Relaxed structures: R-3 ScCl3(0001) on P63/mmc WSe2(0001)

1 cell of ScCl3(0001) on 4 of WSe2(0001), with [2-1-10] along [11-20]; the film is strained by +4.0% and +4.0% in the plane and −1.3% along its normal. The learned potential PET-MAD placed the film on the substrate, for up to three pairs of terminations. DFT then relaxed up to 6 Å on each side of the interface, with the rest of the substrate held and the rest of the film rigid, and the same atoms of each slab alone.

The interface (24 Cl, 8 Sc, 32 Se and 16 W atoms), relaxed in r2SCAN+rVV10:
80
Lattice="6.5986 0 0 -3.2993 5.7146 0 0 0 60.48" pbc="T T F"
Se 1.656 0.946 6.834
Se 4.955 0.946 6.834
Se 0.006 3.803 6.834
Se 3.306 3.803 6.834
W 0.004 1.898 8.497
W 3.303 1.898 8.497
W -1.646 4.755 8.497
W 1.653 4.755 8.497
Se 1.653 0.945 10.158
Se 4.953 0.945 10.158
Se 0.004 3.803 10.158
Se 3.303 3.803 10.158
Se 0 1.905 13.474
Se 3.299 1.905 13.474
Se -1.65 4.762 13.474
Se 1.65 4.762 13.474
W 1.65 0.952 15.14
W 4.949 0.952 15.14
W 0 3.81 15.14
W 3.299 3.81 15.14
Se 0 1.905 16.806
Se 3.299 1.905 16.806
Se -1.65 4.762 16.806
Se 1.65 4.762 16.806
Se 1.65 0.952 20.016
Se 4.949 0.952 20.016
Se 0 3.81 20.016
Se 3.299 3.81 20.016
W 0 1.905 21.682
W 3.299 1.905 21.682
W -1.65 4.762 21.682
W 1.65 4.762 21.682
Se 1.65 0.952 23.348
Se 4.949 0.952 23.348
Se 0 3.81 23.348
Se 3.299 3.81 23.348
Se 0.046 1.949 26.648
Se 3.342 1.948 26.647
Se -1.603 4.804 26.647
Se 1.695 4.809 26.647
W 1.694 0.994 28.315
W 4.994 1.001 28.314
W 0.048 3.854 28.314
W 3.345 3.853 28.312
Se 0.048 1.95 29.982
Se 3.34 1.95 29.981
Se -1.603 4.801 29.978
Se 1.699 4.813 29.976
Cl 1.525 0.341 33.387
Cl 4.825 1.785 33.385
Cl 1.134 3.912 33.395
Sc 3.593 0.109 34.787
Sc 0.294 2.013 34.794
Cl 5.68 0.304 36.176
Cl 2.38 1.815 36.178
Cl -0.579 3.918 36.178
Cl 4.498 2.034 39.199
Cl 1.569 4.122 39.199
Cl -1.76 5.619 39.2
Sc 3.635 0.115 40.581
Sc 3.636 3.926 40.606
Cl 2.769 2.005 41.986
Cl -0.867 4.132 41.984
Cl 2.407 5.637 41.985
Cl 1.199 0.129 44.994
Cl 4.868 2.217 44.993
Cl 1.54 3.714 44.994
Sc 0.336 2.021 46.4
Sc 3.636 3.925 46.375
Cl 6.069 0.1 47.78
Cl 2.432 2.228 47.778
Cl -0.892 3.732 47.779
Cl 1.558 0.316 50.829
Cl 4.853 1.808 50.827
Cl 1.196 3.925 50.827
Sc 3.635 0.113 52.216
Sc 0.336 2.017 52.217
Cl 5.711 0.333 53.615
Cl 2.408 1.8 53.617
Cl -0.511 3.921 53.616

The strained slab of R-3 ScCl3(0001) alone (24 Cl and 8 Sc atoms), relaxed in r2SCAN+rVV10:
32
Lattice="6.5986 0 0 -3.2993 5.7146 0 0 0 33.6" pbc="T T F"
Cl 1.578 0.343 6.678
Cl 4.877 1.811 6.676
Cl 1.197 3.934 6.677
Sc 3.651 0.125 8.075
Sc 0.352 2.03 8.079
Cl 5.733 0.333 9.466
Cl 2.428 1.822 9.466
Cl -0.509 3.93 9.465
Cl 4.518 2.042 12.506
Cl 1.589 4.13 12.506
Cl -1.74 5.628 12.506
Sc 3.655 0.123 13.888
Sc 3.656 3.934 13.912
Cl 2.789 2.014 15.293
Cl -0.847 4.141 15.291
Cl 2.427 5.646 15.292
Cl 1.219 0.138 18.3
Cl 4.888 2.226 18.3
Cl 1.56 3.723 18.3
Sc 0.356 2.029 19.707
Sc 3.655 3.933 19.682
Cl 6.089 0.109 21.087
Cl 2.452 2.236 21.085
Cl -0.872 3.741 21.086
Cl 1.579 0.324 24.135
Cl 4.873 1.817 24.133
Cl 1.216 3.934 24.133
Sc 3.655 0.121 25.523
Sc 0.356 2.026 25.524
Cl 5.731 0.342 26.922
Cl 2.428 1.808 26.924
Cl -0.491 3.929 26.922
